Relaxed structures: amorphous SiO2/HfO2 with an oxide layer of 75% In and 25% Zr

Each slab has the added oxide between SiO2 below and HfO2 above. Learned potentials melted, quenched and relaxed it. DFT then relaxed only its middle, for up to 12 steps.

A slab (Hf24In6O109Si24Zr2), relaxed in r2SCAN:
165
Lattice="10.5 0 0 0 10.5 0 0 0 29" pbc="T T F"
O 4.816 9.271 5.357
O 5.303 1.534 5.483
O 2.946 6.941 5.58
O 7.318 10.379 5.568
O 1.127 8.597 5.671
O 5.71 4.229 5.784
Si 5.718 0.02 5.93
O 1.994 0.681 6
O 0.053 6.23 6.147
O 5.503 6.865 6.065
Si 4.252 7.87 6.072
O 3.381 3.003 6.331
O 7.854 5.862 6.282
Si 1.434 7.113 6.266
O 9.991 10.393 6.274
O 0.699 2.908 6.44
Si 5.011 2.874 6.365
Si 1.025 9.971 6.499
Si 8.499 0.38 6.58
O 8.59 2.023 6.557
Si 6.28 5.552 6.571
Si 2.096 2.129 6.756
Si 9.253 5.872 7.115
Si 9.8 2.844 7.287
O 3.852 8.416 7.539
O 5.594 0.103 7.553
O 9.397 4.352 7.653
O 5.571 2.79 7.909
O 1.685 7.072 7.885
O 1.512 9.627 8.029
O 8.112 10.235 8.023
O 6.005 5.307 8.172
O 2.183 1.842 8.361
O 9.069 6.907 8.378
Si 2.499 8.381 8.421
O 10.091 1.973 8.624
Si 6.66 10.375 8.735
Si 5.738 3.947 9.048
Si 1.065 2.297 9.433
O 6.374 8.924 9.46
O 1.505 3.88 9.669
O 4.25 4.148 9.698
O 6.392 0.858 10.005
Si 8.89 6.827 9.968
O 2.819 8.401 9.973
O 6.853 3.703 10.145
O 7.301 6.601 10.267
O 9.293 8.343 10.442
Si 2.845 4.411 10.455
Si 6.397 7.864 10.663
O 9.661 5.665 10.75
O 1.375 1.565 10.868
O 2.732 5.957 10.872
O 4.006 1.288 10.969
Si 3.32 7.44 11.172
O 4.953 7.431 11.169
Si 5.555 1.002 11.382
Si 8.816 9.147 11.746
O 8.511 0.221 11.812
Si 2.715 1.868 11.79
O 2.901 3.518 11.841
Si 6.819 3.769 11.762
O 7.237 8.46 12.005
O 6.133 2.333 12.21
O 8.326 3.892 12.263
O 5.783 4.85 12.342
Si 9.487 5.067 12.293
O 2.847 8.041 12.556
O 5.518 0.048 12.702
O 0.373 4.401 12.683
O 9.847 8.956 12.981
O 8.934 6.237 13.239
O 2.795 1.442 13.334
In 8.854 0.279 13.863
In 1.91 4.734 13.902
Si 5.257 5.138 13.879
O 3.727 5.688 13.908
In 6.438 8.21 14.029
Zr 5.353 1.5 14.254
O 6.182 6.281 14.493
In 9.819 7.527 14.486
O 5.324 3.654 14.63
Zr 2.98 8.121 14.553
O 1.306 6.685 14.82
O 7.26 1.364 14.874
O 10.251 1.147 14.991
O 8.044 9.034 15.005
O 1.982 9.698 14.952
O 4.846 9.008 15.072
Hf 1.743 1.19 15.21
O 1.72 3.323 15.378
O 4.159 1.532 15.779
O 9.517 3.558 15.903
Hf 8.486 2.059 16.485
O 10.007 7.952 16.467
O 3.199 7.544 16.553
In 4.96 3.368 16.807
Hf 1.316 6.84 16.974
O 1.51 1.447 17.179
Hf 0.598 3.62 17.159
Hf 4.823 8.81 17.238
Hf 8.261 8.906 17.241
O 6.613 7.662 17.338
O 9.105 0.296 17.425
O 2.284 4.986 17.471
O 5.697 5.108 17.456
O 6.746 2.374 17.569
O 10.317 5.522 17.589
O 6.318 10.171 17.731
O 3.217 9.827 18.028
O 9.52 2.709 18.241
O 4.029 2.736 18.593
O 1.116 7.729 18.733
Hf 2.718 1.143 18.876
Hf 6.113 6.258 18.903
O 8.892 8.21 18.919
O 4.696 7.813 19.018
Hf 6.244 1.127 19.101
Hf 9.89 1.084 19.211
O 1.444 2.845 19.188
Hf 2.761 4.374 19.323
Hf 9.803 6.503 19.318
O 7.99 5.657 19.689
In 2.815 8.358 19.657
O 1.111 0.151 19.779
O 4.529 0.422 19.83
O 8.036 0.545 19.804
O 4.495 5.311 19.842
O 1.101 5.435 19.901
O 2.807 1.589 21.413
O 6.302 1.586 21.414
O 9.807 1.585 21.419
O 2.809 6.839 21.421
O 6.304 6.836 21.423
O 9.804 6.835 21.423
O 2.801 4.312 21.615
O 6.303 4.311 21.614
O 9.807 4.308 21.614
O 2.803 9.564 21.618
O 6.305 9.558 21.613
O 9.804 9.559 21.61
Hf 1.053 0.175 21.9
Hf 4.555 0.173 21.901
Hf 8.054 0.174 21.9
Hf 1.054 5.424 21.907
Hf 4.553 5.426 21.908
Hf 8.056 5.425 21.905
Hf 2.804 2.836 23
Hf 6.302 2.838 22.998
Hf 9.805 2.839 23.001
Hf 2.804 8.089 23.005
Hf 6.305 8.087 23.005
Hf 9.805 8.091 23.002
O 1.062 1.543 23.373
O 4.556 1.543 23.372
O 8.047 1.546 23.37
O 1.052 3.983 23.433
O 4.55 3.983 23.429
O 8.056 3.985 23.425
O 1.06 6.796 23.377
O 4.554 6.793 23.382
O 8.056 6.795 23.378
O 1.05 9.236 23.427
O 4.555 9.233 23.426
O 8.055 9.237 23.426

A slab (Hf24In6O109Si24Zr2), relaxed in r2SCAN:
165
Lattice="10.5 0 0 0 10.5 0 0 0 29" pbc="T T F"
O 3.835 1.949 5.285
O 5.42 7.312 5.284
O 7.179 9.641 5.445
O 4.566 9.791 5.367
O 4.214 4.76 5.532
O 2.009 0.063 5.719
O 2.869 7.014 5.823
O 0.617 8.298 5.776
O 9.753 10.49 5.777
Si 3.579 0.453 5.928
O 0.619 5.64 5.911
Si 5.799 8.831 5.85
Si 4.319 6.324 6.027
O 7.817 1.751 6.134
Si 3.627 3.347 6.131
Si 8.202 0.136 6.257
O 2.006 3.444 6.309
Si 0.658 9.84 6.273
O 9.778 3.491 6.419
Si 1.352 7.005 6.371
Si 0.667 4.243 6.741
Si 8.435 2.931 7.119
O 5.976 8.555 7.443
O 3.978 0.544 7.506
O 4.425 3.103 7.527
O 7.401 4.099 7.642
O 4.625 6.351 7.63
O 0.725 9.852 7.882
O 8.092 10.269 7.852
O 1.272 7.04 8.005
O 0.771 4.534 8.34
Si 4.677 1.736 8.365
O 8.822 2.155 8.486
Si 5.634 7.336 8.456
O 6.238 1.427 8.689
Si 7.788 0.97 8.9
O 6.863 6.361 8.906
Si 7.102 4.783 9.113
Si 1.242 5.869 9.111
O 2.814 8.908 9.14
Si 1.386 9.719 9.364
O 2.805 6.039 9.668
O 3.925 2.096 9.775
O 8.526 4.656 9.877
O 4.909 7.687 9.859
O 1.44 0.729 9.991
O 5.909 4.22 10.011
Si 3.311 7.636 10.002
O 8.07 0.357 10.343
O 0.305 5.965 10.38
In 3.997 3.954 10.606
O 0.774 8.812 10.573
Si 9.346 5.507 10.947
O 8.601 6.919 11.268
Si 1.201 1.016 11.591
O 2.886 7.781 11.563
Si 8.618 0.303 11.851
O 10.094 0.975 11.912
O 1.973 2.338 12.151
Si 1.485 8.649 12.189
O 9.612 4.623 12.261
O 3.151 4.909 12.334
O 1.785 10.255 12.411
O 8.425 9.29 12.458
Si 8.994 7.783 12.581
O 7.629 1.204 12.721
O 0.086 7.947 12.767
In 3.712 6.836 13.437
Hf 2.505 3.553 13.669
O 2.241 8.339 13.716
O 5.427 5.385 13.757
O 8.504 6.737 13.801
O 6.892 3.153 14.118
Si 7.341 1.598 14.248
Hf 9.751 5.08 14.159
O 4.276 3.034 14.332
O 0.591 3.357 14.369
O 0.93 5.994 14.523
Si 5.577 3.966 14.622
O 5.05 7.926 14.567
O 6.116 0.711 14.834
In 6.667 6.518 15.091
O 8.67 1.392 15.166
In 1.165 9.104 15.388
O 7.359 8.458 15.479
O 1.218 0.694 15.597
O 2.769 4.75 15.648
Zr 5.696 9.507 15.681
Hf 10.414 2.188 15.822
O 9.037 4.251 15.771
Si 1.788 6.035 15.884
O 2.519 7.467 16.019
O 10.103 7.918 16.009
O 6.066 4.587 16.067
Zr 8.561 8.203 17.136
O 7.651 6.297 17.166
O 4.303 9.386 17.21
O 3.93 2.586 17.444
O 1.284 2.76 17.43
O 1.225 5.802 17.412
Hf 7.851 4.241 17.497
O 6.862 9.826 17.491
O 9.491 10.048 17.515
O 6.763 2.459 17.599
O 9.284 2.482 17.57
In 2.74 0.891 17.699
O 1.677 9.537 17.65
O 3.948 6.105 17.778
Hf 2.924 4.272 17.9
Hf 3.003 7.912 18.037
Hf 8.078 0.919 18.091
O 9.49 4.558 18.901
O 9.664 7.82 18.924
Hf 5.338 2.539 19.079
Hf 5.552 9.573 19.141
Hf 0.22 9.714 19.121
O 4.327 0.741 19.178
Hf 0.145 2.686 19.154
Hf 0.182 6.118 19.189
In 5.571 6.162 19.156
O 4.246 4.187 19.388
O 6.835 4.403 19.367
O 1.505 0.96 19.495
O 6.86 7.924 19.534
O 4.29 8.063 19.497
O 6.817 0.844 19.65
O 9.507 0.936 19.567
O 1.546 4.354 19.564
O 1.607 7.775 19.559
O 0.444 2.623 21.242
O 5.69 2.639 21.241
O 0.448 6.126 21.244
O 5.693 6.129 21.241
O 0.441 9.632 21.237
O 5.692 9.627 21.234
O 2.969 2.633 21.441
O 8.218 2.632 21.436
O 2.971 6.13 21.437
O 8.223 6.127 21.431
O 2.969 9.631 21.429
O 8.215 9.628 21.44
Hf 1.853 0.88 21.723
Hf 7.106 0.881 21.723
Hf 1.856 4.381 21.729
Hf 7.102 4.381 21.726
Hf 1.856 7.881 21.721
Hf 7.105 7.876 21.722
Hf 4.439 2.632 22.827
Hf 9.69 2.628 22.825
Hf 4.441 6.131 22.827
Hf 9.689 6.127 22.824
Hf 4.439 9.63 22.817
Hf 9.692 9.628 22.822
O 0.483 0.876 23.197
O 3.292 0.879 23.248
O 5.732 0.882 23.189
O 8.543 0.881 23.25
O 0.482 4.376 23.198
O 5.733 4.384 23.201
O 0.483 7.883 23.191
O 3.292 7.884 23.248
O 5.733 7.881 23.194
O 8.543 7.874 23.25
O 3.292 4.384 23.258
O 8.541 4.381 23.253

A slab (Hf24In6O109Si24Zr2), relaxed in r2SCAN:
165
Lattice="10.5 0 0 0 10.5 0 0 0 29" pbc="T T F"
O 3.696 0.195 5.215
O 1.957 2.213 5.252
O 0.95 10.071 5.301
O 6.264 9.827 5.415
O 7.103 7.134 5.588
O 8.821 9.131 5.598
Si 2.177 0.62 5.675
O 6.562 4.452 5.683
O 9.173 5.46 5.678
O 1.336 4.87 5.769
O 0.394 7.495 5.929
O 3.919 3.954 6.027
Si 7.304 8.705 6.043
Si 5.102 0.3 6.071
Si 2.313 3.588 6.119
Si 7.601 5.665 6.125
Si 10.387 9.056 6.085
O 5.554 1.892 6.191
Si 0.138 5.901 6.279
Si 5.445 3.518 6.485
O 2.238 0.575 7.283
O 10.259 9.547 7.628
O 4.855 10.169 7.555
O 2.057 3.175 7.666
O 7.612 5.646 7.747
O 6.982 8.707 7.656
O 0.058 5.784 7.894
O 5.776 3.847 8.075
Si 1.889 1.726 8.351
Si 5.565 8.991 8.421
O 4.657 7.613 8.46
O 0.335 1.472 8.747
Si 6.919 4.729 8.879
Si 10.296 10.442 8.957
O 2.234 6.341 9.329
Si 0.647 5.863 9.39
O 8.109 3.79 9.454
O 2.882 1.631 9.588
Si 3.538 7.302 9.662
O 8.958 0.215 9.806
O 5.977 9.462 9.891
O 0.761 9.622 9.935
O 0.229 4.421 10.069
O 6.261 5.54 10.092
O 3.103 8.774 10.135
O 10.325 6.981 10.269
Si 9.242 3.928 10.608
O 7.958 8.026 10.927
O 4.193 6.696 11.045
Si 1.901 9.401 11.014
Si 3.111 1.559 11.179
Si 6.905 9.284 11.187
O 9.309 2.448 11.297
Si 9.107 6.922 11.334
Si 8.991 0.812 11.362
Si 5.395 5.633 11.45
O 4.653 1.401 11.499
O 8.749 5.301 11.464
O 7.479 0.226 11.735
O 2.332 0.256 11.747
O 4.64 4.235 11.756
O 2.428 2.874 11.888
O 1.523 8.349 12.206
O 9.999 0.071 12.354
O 5.903 8.856 12.375
Si 3.349 3.934 12.694
O 6.101 6.122 12.782
O 7.185 2.897 12.936
O 9.384 7.321 12.918
In 5.569 1.756 13.225
O 2.586 5.254 13.161
In 2.841 7.214 13.365
In 0.044 9.037 13.65
In 7.727 6.454 13.93
Si 5.617 9.141 13.93
O 3.922 3.09 14.018
O 4.007 8.783 14.128
Si 7.904 3.054 14.347
O 5.751 0.148 14.449
O 9.094 1.988 14.609
O 8.407 4.596 14.627
O 6.643 8.202 14.792
O 1.294 10.444 14.923
O 1.497 7.816 14.958
O 9.216 9.509 15.292
O 6.81 2.983 15.564
In 2.777 3.03 15.725
Zr 10.18 0.884 15.786
Hf 2.884 9.613 15.813
O 1.774 4.894 16.013
O 8.284 6.613 16.046
O 0.993 2.273 16.424
O 3.642 7.643 16.449
O 3.63 0.944 16.45
Hf 7.963 8.454 16.464
Zr 7.464 4.665 16.629
Hf 1.711 6.694 16.713
O 5.793 5.698 16.885
O 8.937 3.307 17.356
In 0.405 3.875 17.629
O 2.026 9.145 17.569
O 9.445 0.571 17.685
O 3.389 3.412 17.708
O 0.079 5.983 17.797
O 6.316 8.466 17.808
O 6.297 0.655 17.902
O 9.392 8.373 17.943
O 6.308 3.248 18.025
Hf 4.75 6.953 17.972
Hf 4.617 1.8 18.073
Hf 7.915 1.806 18.347
O 2.787 6.155 18.356
O 7.912 5.485 18.833
O 4.177 0.19 19.225
Hf 9.469 6.741 19.281
Hf 3.045 4.432 19.441
Hf 6.105 9.666 19.407
Hf 9.725 9.791 19.44
O 4.853 5.518 19.486
Hf 2.471 9.51 19.461
O 0.983 0.204 19.629
O 1.176 3.751 19.559
O 7.922 0.141 19.704
Hf 6.442 4.392 19.679
O 4.488 8.251 19.767
O 4.525 2.944 19.908
O 0.717 8.079 19.877
O 7.904 2.899 19.975
O 8.09 8.088 19.968
O 2.716 1.238 21.509
O 6.221 1.238 21.509
O 9.719 1.238 21.51
O 2.724 6.489 21.509
O 6.225 6.488 21.506
O 9.721 6.487 21.508
O 2.724 3.765 21.709
O 6.226 3.767 21.706
O 9.724 3.766 21.707
O 2.724 9.017 21.703
O 6.222 9.016 21.701
O 9.724 9.016 21.703
Hf 0.973 2.654 21.995
Hf 4.476 2.656 21.994
Hf 7.974 2.653 21.995
Hf 0.974 7.905 21.991
Hf 4.473 7.904 21.989
Hf 7.973 7.904 21.988
Hf 2.725 5.24 23.096
Hf 6.226 5.243 23.093
Hf 9.724 5.24 23.095
Hf 2.722 10.491 23.094
Hf 6.222 10.489 23.093
Hf 9.721 10.49 23.094
O 0.971 1.286 23.468
O 4.47 1.287 23.465
O 7.971 1.287 23.47
O 0.973 4.094 23.523
O 4.477 4.096 23.52
O 7.974 4.097 23.52
O 0.974 6.535 23.464
O 4.476 6.536 23.463
O 7.973 6.539 23.466
O 0.972 9.345 23.516
O 4.473 9.344 23.517
O 7.97 9.345 23.513

A slab (Hf24In6O109Si24Zr2), relaxed in r2SCAN:
165
Lattice="10.5 0 0 0 10.5 0 0 0 29" pbc="T T F"
O 8.274 3.358 5.174
O 6.327 1.685 5.255
O 5.627 4.313 5.489
O 10.084 5.055 5.583
O 4.597 10.316 5.615
O 1.891 0.118 5.714
Si 6.782 3.162 5.746
O 0.167 2.249 5.888
Si 9.652 3.538 6.03
O 1.067 7.062 6.036
O 9.786 10.264 6.015
O 9.02 7.674 6.056
O 7.184 9.766 6.118
Si 5.993 0.391 6.183
O 3.303 5.57 6.331
O 3.271 8.268 6.255
Si 3.222 9.884 6.336
Si 0.534 0.724 6.418
Si 10.114 6.482 6.394
Si 8.67 9.215 6.546
Si 2.508 6.942 6.748
Si 4.653 4.762 6.755
O 6.888 3.154 7.374
O 4.352 3.371 7.592
O 9.363 3.619 7.613
O 5.704 0.952 7.707
O 5.41 5.811 7.721
O 3.261 10.345 7.888
O 0.81 0.624 8.047
O 9.987 6.098 7.986
Si 5.638 2.513 8.18
O 8.748 9.251 8.168
O 2.224 7.022 8.34
Si 9.175 4.836 8.652
O 6.569 7.898 8.665
Si 2.168 0.381 8.937
O 7.698 5.417 8.916
Si 6.348 6.304 8.921
Si 7.781 8.747 9.342
O 2.957 1.673 9.625
O 5.484 2.511 9.783
Si 2.038 6.674 9.901
O 9.707 4.411 10.121
O 7.403 10.139 10.103
O 5.618 5.792 10.249
O 1.617 5.176 10.34
O 8.436 7.669 10.305
O 1.576 10.193 10.301
Si 4.307 1.657 10.572
O 1.015 7.65 10.648
O 3.414 7.062 10.798
O 4.689 0.131 10.917
O 9.681 0.692 11.093
Si 0.312 4.747 11.254
Si 8.129 0.254 11.39
Si 4.679 6.188 11.459
Si 0.643 0.145 11.562
In 9.685 7.744 11.801
O 4.216 2.265 12.129
O 0.682 3.476 12.138
O 7.266 1.294 12.232
O 4.042 5.027 12.314
O 10.278 5.827 12.375
O 5.58 7.153 12.391
In 2.209 8.147 12.4
O 8.293 9.477 12.422
O 0.459 9.322 12.49
O 1.427 1.143 12.572
In 4.959 0.365 12.942
O 3.928 9.027 13.101
Si 0.802 2.433 13.351
In 5.077 3.677 13.403
Si 5.064 7.962 13.699
O 7.129 3.758 13.859
Si 7.945 9.026 13.949
O 9.84 2.079 14.033
O 8.829 7.667 13.962
O 6.329 8.943 14.03
O 1.536 7.221 14.108
Zr 7.707 1.873 14.242
O 5.694 1.308 14.601
O 1.559 2.95 14.692
Zr 10.22 6.347 14.731
O 4.457 7.155 14.875
O 8.308 10.197 14.995
O 5.103 4.285 15.394
O 9.599 4.594 15.495
O 3.472 9.908 15.722
In 2.711 7.957 15.776
Hf 7.089 4.467 15.962
O 8.031 2.568 16.062
Hf 10.399 2.833 16.074
O 7.465 6.379 16.152
O 0.223 7.073 16.385
In 3.388 4.058 16.54
O 10.163 0.789 16.735
O 2.904 6.086 16.709
Hf 4.662 0.391 16.885
Hf 8.306 9.981 17.122
O 4.556 2.387 17.275
O 6.344 9.78 17.253
O 1.552 3.386 17.377
O 8.774 8.203 17.705
O 6.847 4.625 18
O 1.967 8.177 17.953
O 9.6 2.77 18.058
Hf 7.209 6.793 18.119
O 5.244 7.391 18.138
Si 10.077 1.19 18.357
Hf 0.093 7.128 18.41
O 3.668 10.147 18.451
Hf 3.423 6.628 18.552
O 3.899 4.674 18.733
O 8.756 0.393 18.802
O 9.009 5.873 18.937
O 0.939 0.751 19.081
O 5.704 0.864 19.141
O 1.473 5.772 19.146
Hf 5.319 2.803 19.169
Hf 1.962 3.827 19.444
Hf 8.816 3.98 19.545
Hf 5.445 9.328 19.479
Hf 1.983 9.573 19.511
O 6.995 8.11 19.848
O 0.35 8.371 19.918
O 3.519 2.612 20.041
O 7.191 2.991 20.023
O 3.65 8.217 20.041
O 0.155 3.252 20.098
O 1.922 4.212 21.659
O 5.424 4.217 21.66
O 8.915 4.217 21.661
O 1.922 9.461 21.654
O 5.423 9.465 21.656
O 8.914 9.466 21.655
O 1.926 1.686 21.85
O 5.427 1.688 21.855
O 8.925 1.69 21.853
O 1.925 6.935 21.852
O 5.425 6.938 21.856
O 8.924 6.938 21.853
Hf 0.176 2.801 22.141
Hf 3.676 2.802 22.141
Hf 7.175 2.806 22.144
Hf 0.175 8.05 22.137
Hf 3.677 8.05 22.138
Hf 7.174 8.055 22.141
Hf 1.925 0.214 23.237
Hf 5.426 0.215 23.241
Hf 8.924 0.216 23.239
Hf 1.925 5.465 23.242
Hf 5.426 5.466 23.245
Hf 8.924 5.467 23.244
O 0.174 4.171 23.612
O 3.675 4.17 23.615
O 7.173 4.173 23.623
O 0.173 9.42 23.607
O 3.674 9.42 23.609
O 7.173 9.422 23.617
O 0.177 1.361 23.666
O 3.675 1.361 23.667
O 7.176 1.363 23.668
O 0.176 6.613 23.667
O 3.674 6.613 23.669
O 7.176 6.614 23.67

A slab (Hf24In6O109Si24Zr2), relaxed in r2SCAN:
165
Lattice="10.5 0 0 0 10.5 0 0 0 29" pbc="T T F"
O 10.432 10.447 5.06
O 2.629 0.649 5.161
O 0.204 5.222 5.158
O 7.85 9.579 5.184
O 0.784 2.546 5.339
O 2.8 4.302 5.278
O 8.093 5.905 5.349
O 5.471 4.987 5.39
O 6.049 7.687 5.543
O 9.876 7.841 5.512
Si 1.084 0.961 5.642
O 5.212 10.276 5.557
Si 1.238 4.073 5.739
Si 9.383 9.387 5.753
O 4.524 2.376 5.874
Si 6.55 6.152 5.856
Si 9.622 6.257 5.859
Si 6.425 9.243 5.941
Si 4.026 0.804 6.03
Si 4.257 4.004 5.973
O 1.032 0.646 7.23
O 1.184 4.244 7.351
O 9.28 9.691 7.359
O 4.113 4.438 7.531
O 6.723 6.075 7.451
O 9.85 6.064 7.478
O 6.734 9.429 7.544
O 3.598 0.367 7.563
Si 8.024 10.09 8.307
Si 2.177 0.593 8.352
O 7.815 1.216 8.398
Si 0.467 5.274 8.371
O 5.628 2.714 8.677
O 1.994 2.066 9.005
Si 4.681 4.002 8.962
O 1.641 6.169 8.959
Si 6.56 6.264 9.011
O 5.971 7.69 9.431
Si 6.982 2.184 9.455
O 10.19 4.58 9.607
O 5.554 5.175 9.628
O 2.189 10.076 9.632
O 8.391 9.44 9.742
O 7.946 6.056 9.805
O 7.911 3.418 9.971
O 3.526 3.83 10.059
O 3.366 7.487 10.133
Si 2.588 2.575 10.413
Si 8.772 4.742 10.364
Si 2.002 6.695 10.444
Si 4.826 8.011 10.52
O 4.702 9.62 10.494
O 6.492 1.428 10.8
Si 3.293 10.33 10.815
O 3.605 1.408 10.903
O 0.764 7.536 11.029
Si 8.588 9.325 11.343
O 1.508 2.815 11.558
O 2.192 5.592 11.645
O 8.972 5.201 11.909
O 5.208 7.31 11.923
O 9.62 10.463 11.904
O 8.902 7.864 11.97
O 7.12 9.689 11.987
Si 6.611 0.711 12.242
O 2.915 9.909 12.347
In 7.229 6.643 12.364
Hf 0.231 6.584 12.717
O 5.246 0.643 13.132
O 7.808 1.452 13.087
In 3.8 5.925 13.099
Si 9.243 0.693 13.33
O 5.96 5.333 13.392
Zr 1.441 3.141 13.512
Si 3.76 0.088 13.57
O 1.969 7.129 13.612
O 0.344 4.74 13.819
O 10.471 1.602 13.898
O 3.285 3.98 13.983
O 2.908 1.319 14.201
O 7.09 7.686 14.267
O 9.068 10.062 14.457
O 9.788 7.075 14.553
O 3.946 9.429 14.716
Hf 6.148 6.11 15.234
O 4.282 6.685 15.192
In 2.479 7.809 15.438
O 7.983 4.74 15.533
Zr 8.588 8.436 15.451
O 1.556 2.831 15.672
Hf 3.649 2.847 15.663
In 10.047 5.295 15.696
In 0.824 0.808 15.822
O 5.554 4.053 16.002
O 0.851 9.226 16.046
O 7.574 2.226 16.318
In 5.244 9.729 16.277
Si 7.102 3.728 16.452
O 1.373 6.167 16.544
O 4.389 1.12 16.597
O 7.357 7.062 16.645
O 7.265 9.88 16.69
O 9.736 0.845 17.324
O 3.37 3.819 17.389
O 2.799 8.418 17.462
O 9.336 8.259 17.586
O 2.038 1.195 17.825
O 10.093 4.784 17.769
O 5.467 8.252 17.811
Hf 7.652 1.107 17.958
O 7.087 4.319 18.035
Hf 0.796 8.397 17.995
Hf 1.824 4.992 18.114
Hf 7.465 8.075 18.37
O 5.878 2.055 18.488
Hf 3.934 1.238 18.702
O 3.836 5.878 18.727
Hf 4.965 4.15 18.847
Hf 0.342 1.411 18.852
Hf 3.948 7.96 19.02
O 8.824 2.448 19.171
Hf 8.813 4.487 19.239
O 1.397 6.726 19.172
O 1.124 3.262 19.291
O 0.891 9.886 19.299
O 7.323 9.97 19.317
O 4.026 9.951 19.433
O 7.734 6.427 19.548
O 3.742 2.943 19.747
O 5.341 7.993 20.68
O 5.354 4.874 20.787
O 10.32 4.932 20.764
O 0.129 1.198 20.953
O 5.387 1.261 21.041
O 2.653 4.765 21.043
O 0.128 8.146 21.041
O 2.575 8.227 20.984
O 2.592 1.109 21.129
Hf 1.752 2.972 21.271
O 7.847 4.465 21.333
Hf 1.546 6.427 21.289
Hf 6.579 9.921 21.277
Hf 1.464 9.923 21.353
Hf 6.788 6.292 21.46
O 7.823 8.317 21.504
O 7.898 0.833 21.929
Hf 6.7 2.77 22.419
Hf 4.062 8.2 22.398
Hf 9.426 4.651 22.517
Hf 9.659 1.313 22.65
Hf 4.182 4.901 22.552
Hf 9.484 7.992 22.555
Hf 4.114 1.013 22.651
O 3.339 2.977 22.721
O 0.423 2.976 22.796
O 5.411 6.729 22.834
O 5.358 9.736 22.846
O 0.232 6.403 22.859
O 2.919 6.517 22.887
O 8.292 6.343 22.978
O 2.808 9.86 22.96
O 10.331 9.888 23.003
O 5.871 4.256 23.338
O 8.51 2.923 23.359
O 5.64 1.704 23.658

A slab (Hf24In6O109Si24Zr2), relaxed in r2SCAN:
165
Lattice="10.5 0 0 0 10.5 0 0 0 29" pbc="T T F"
O 8.019 7.15 5.17
O 6.321 9.27 5.275
O 5.318 6.712 5.421
O 8.17 0.663 5.625
O 4.869 4.063 5.562
Si 6.573 7.713 5.748
O 5.598 1.404 5.797
O 0.346 6.641 5.817
O 3.066 2.214 5.975
Si 6.651 0.181 6.062
O 2.818 5.676 6.068
O 0.367 1.914 6.213
Si 4.449 5.534 6.162
Si 9.285 6.987 6.208
Si 4.62 2.615 6.295
O 8.524 3.012 6.394
Si 9.27 1.555 6.49
O 1.88 10.378 6.54
Si 1.857 1.486 6.772
Si 1.638 6.504 6.819
O 9.398 8.479 6.861
O 8.886 5.684 7.091
O 2.342 7.92 7.139
O 6.735 7.722 7.367
Si 8.494 4.187 7.507
O 6.513 10.289 7.66
O 9.37 0.597 7.813
O 4.791 5.529 7.757
Si 1.972 9.331 7.773
O 4.869 2.918 7.896
Si 9.541 9.507 8.117
O 7.057 4.287 8.207
O 1.124 5.967 8.285
O 2.27 1.735 8.36
O 9.59 3.572 8.535
Si 6.81 8.898 8.477
Si 5.484 4.293 8.552
O 0.569 9.319 8.61
O 3.149 9.835 8.765
O 8.32 9.067 9.1
Si 2.93 0.75 9.509
O 5.751 8.601 9.626
Si 1.26 6.226 9.88
Si 9.982 3.882 10.116
O 5.092 4.223 10.114
O 2.852 6.504 10.199
O 4.369 0.937 10.254
O 0.811 4.758 10.383
O 1.823 0.686 10.695
O 8.747 4.717 10.808
O 0.374 7.222 10.778
O 10.487 2.541 10.889
O 2.776 3.048 10.992
O 7.351 7.083 10.997
Si 6.167 8.18 11.132
Si 1.481 2.103 11.428
Si 4.227 3.685 11.392
Si 3.527 6.563 11.655
Si 7.936 5.765 11.774
O 4.849 7.469 11.784
O 6.434 9.569 11.922
Zr 5.172 0.671 12.01
O 3.829 5.049 12.216
O 5.084 2.669 12.331
O 6.702 5.013 12.483
In 0.308 6.603 12.769
O 2.49 7.011 12.822
O 1.506 1.924 13
O 8.803 6.352 13.034
O 4.161 0.178 13.583
O 0.932 4.683 13.606
In 6.565 5.678 14.351
Hf 2.764 5.721 14.493
In 1.68 0.925 14.701
O 4.627 4.909 14.724
O 0.867 7.121 14.823
Si 0.662 3.853 15.017
O 6.345 9.353 15.169
O 10.108 9.358 15.316
O 2.242 9.525 15.267
O 0.265 2.298 15.409
In 4.877 3.098 15.528
Hf 4.735 10.319 15.475
O 7.163 4.07 15.58
Si 0.999 8.525 15.63
In 8.191 8.765 15.618
O 6.036 1.399 15.658
O 2.119 4.223 15.662
O 9.87 4.653 15.686
O 3.337 1.564 15.865
O 7.138 6.896 15.862
O 3.239 6.968 15.909
Si 8.508 4.224 16.405
O 1.052 8.195 17.285
O 8.62 2.907 17.377
O 4.693 0.124 17.627
O 4.83 2.828 17.645
O 1.379 0.337 17.694
O 8.489 0.299 17.651
In 6.659 1.493 17.741
O 8.453 5.371 17.651
O 5.002 5.506 17.737
O 5.014 8.034 17.675
O 8.513 8.028 17.653
O 1.419 2.812 17.819
Zr 3.297 6.762 17.844
O 1.386 5.706 17.921
Hf 6.621 6.839 17.913
Hf 3.109 1.623 18.018
Hf 10.24 1.609 17.966
Hf 10.179 6.812 18.135
O 3.048 8.307 19.216
Hf 4.924 9.395 19.222
Hf 1.395 9.485 19.192
Hf 8.402 9.478 19.225
O 6.737 3.01 19.31
Hf 1.474 4.2 19.279
Hf 4.951 4.159 19.251
Hf 8.392 4.101 19.357
O 6.732 8.272 19.419
O 3.212 3.039 19.528
O 10.107 3.003 19.477
O 10.229 8.27 19.506
O 6.628 0.262 19.616
O 10.167 0.339 19.649
O 3.135 0.311 19.685
O 3.234 5.534 19.687
O 6.741 5.565 19.671
O 10.078 5.564 19.727
O 1.418 4.421 21.363
O 4.913 4.422 21.365
O 8.423 4.425 21.365
O 1.413 9.672 21.357
O 4.923 9.673 21.358
O 8.418 9.674 21.358
O 1.422 1.7 21.546
O 4.916 1.701 21.551
O 8.419 1.7 21.551
O 1.419 6.946 21.555
O 4.918 6.949 21.553
O 8.416 6.949 21.553
Hf 3.168 0.583 21.837
Hf 6.668 0.583 21.839
Hf 10.17 0.581 21.838
Hf 3.168 5.83 21.848
Hf 6.667 5.833 21.845
Hf 10.167 5.83 21.848
Hf 1.421 3.165 22.944
Hf 4.917 3.165 22.946
Hf 8.421 3.166 22.944
Hf 1.418 8.416 22.942
Hf 4.919 8.417 22.942
Hf 8.418 8.42 22.943
O 3.164 4.456 23.321
O 6.668 4.459 23.316
O 10.172 4.458 23.322
O 3.166 9.707 23.305
O 6.67 9.712 23.314
O 10.167 9.71 23.313
O 3.168 2.013 23.371
O 6.668 2.019 23.367
O 10.172 2.016 23.364
O 3.17 7.266 23.374
O 6.666 7.269 23.371
O 10.166 7.268 23.37
